Relaxed structures: GaSb/In0.3125Ga0.6875As0.625Sb0.375 on In0.3125Ga0.6875As0.625Sb0.375(001)

Each layer is strained to the substrate's lattice, and an alloy is one quasirandom cell.

Bulk GaSb, strained in its (001) plane (GaSb), relaxed in r2SCAN+rVV10:
{"group": "I-4m2", "cell": {"a": 4.212, "c": 6.244}, "sites": [["Ga", "2a", 0, 0, 0], ["Sb", "2d", 0, 0.5, 0.75]]}

Bulk In0.3125Ga0.6875As0.625Sb0.375, strained in its (001) plane (10 As, 11 Ga, 5 In and 6 Sb atoms), relaxed in r2SCAN+rVV10:
32
Lattice="8.4245 0 0 0 8.4245 0 0 0 11.92" pbc="T T T"
Ga 4.19 4.342 0.538
Ga 0.024 4.226 0.654
Ga 4.19 8.296 0.734
In 0.016 8.4 0.864
Sb 6.294 4.247 2.079
Sb 2.13 4.324 2.171
As 6.178 8.373 2.211
As 2.236 8.282 2.304
In 2.209 2.045 3.747
In 6.21 2.056 3.745
Ga 2.115 6.354 3.86
In 6.325 6.353 3.868
As 4.121 6.236 5.293
Sb 8.422 2.081 5.421
As 4.21 2.204 5.387
As 0.098 6.35 5.359
Ga 4.192 4.246 6.748
Ga 0.021 4.332 6.827
In 4.201 8.409 6.765
Ga 0.024 8.309 6.873
As 6.278 4.267 8.149
As 2.146 4.251 8.178
As 6.382 8.384 8.235
As 2.051 8.396 8.262
Ga 2.11 2.12 9.508
Ga 6.313 2.122 9.506
Ga 2.202 6.316 9.607
Ga 6.218 6.316 9.601
Sb 0.011 2.148 11.045
Sb 8.422 6.272 11.023
Sb 4.197 2.07 11.094
As 4.208 6.362 11.061

A superlattice of the two layers (15 As, 39 Ga, 9 In and 33 Sb atoms), relaxed in r2SCAN:
96
Lattice="8.4245 0 0 0 8.4245 0 0 0 36.6147" pbc="T T T"
Ga 4.186 4.237 0.813
Ga 0.029 4.325 0.808
Ga 0.029 8.323 0.877
Ga 4.188 8.398 0.854
Sb 6.322 4.257 2.346
Sb 2.106 4.232 2.402
Sb 2.113 8.407 2.441
Sb 6.316 8.382 2.385
Ga 2.099 2.116 3.947
Ga 6.327 2.116 3.881
Ga 2.122 6.31 3.987
Ga 6.303 6.31 3.969
Sb 4.229 2.113 5.472
Sb 8.409 2.112 5.484
Sb 4.217 6.313 5.539
Sb 8.42 6.314 5.507
Ga 8.418 0.007 7.046
Ga 4.217 0.018 7.056
Ga 4.217 4.196 7.064
Ga 8.419 4.207 7.053
Sb 2.1 0.007 8.605
Sb 6.322 0.005 8.614
Sb 2.102 4.207 8.606
Sb 6.322 4.209 8.614
Ga 2.098 2.108 10.166
Ga 6.323 2.109 10.168
Ga 2.1 6.317 10.163
Ga 6.322 6.316 10.165
Sb 4.212 2.107 11.705
Sb 8.422 2.118 11.725
Sb 4.213 6.316 11.711
Sb 8.421 6.311 11.735
Ga 4.216 0.004 13.255
Ga 8.415 0.011 13.268
Ga 4.214 4.207 13.263
Ga 8.417 4.205 13.309
Sb 2.11 0.008 14.796
Sb 6.309 0.019 14.822
Sb 2.126 4.204 14.835
Sb 6.291 4.195 14.854
Ga 2.135 2.085 16.381
Ga 6.281 2.09 16.435
Ga 2.119 6.338 16.351
Ga 6.3 6.336 16.361
Sb 0.022 2.116 17.908
Sb 0.002 6.311 17.863
Sb 4.204 6.367 17.928
Sb 4.178 2.051 18.027
Ga 0.031 4.232 19.398
Ga 4.182 4.255 19.436
In 0.018 8.403 19.686
Ga 4.183 8.366 19.65
Sb 6.335 4.236 20.893
Sb 2.089 4.318 21.001
As 6.2 8.394 21.067
As 2.211 8.297 21.167
In 2.178 2.058 22.6
In 6.242 2.073 22.594
Ga 2.109 6.349 22.691
In 6.331 6.345 22.683
As 4.125 6.231 24.109
As 4.212 2.211 24.2
As 0.094 6.346 24.187
Sb 8.421 2.085 24.29
Ga 4.193 4.246 25.569
In 4.203 8.411 25.577
Ga 0.02 4.34 25.661
Ga 0.022 8.299 25.703
As 2.147 4.252 26.995
As 6.278 4.267 26.968
As 2.053 8.392 27.079
As 6.382 8.38 27.057
Ga 2.107 2.122 28.32
Ga 6.318 2.124 28.319
Ga 2.199 6.311 28.421
Ga 6.222 6.31 28.415
Sb 8.423 6.256 29.844
Sb 4.199 2.073 29.89
Sb 0.012 2.16 29.862
As 4.21 6.356 29.853
Ga 4.194 4.343 31.245
Ga 0.027 4.223 31.42
Ga 4.194 8.291 31.422
In 0.016 8.402 31.576
Sb 6.269 4.243 32.82
Sb 2.167 4.323 32.907
As 6.171 8.367 32.897
As 2.25 8.28 32.982
In 2.256 2.018 34.443
In 6.162 2.026 34.45
Ga 2.153 6.38 34.559
In 6.297 6.374 34.579
Sb 0.001 2.079 36.036
As 0.111 6.359 36
As 4.12 6.337 36.066
As 4.204 2.085 36.163
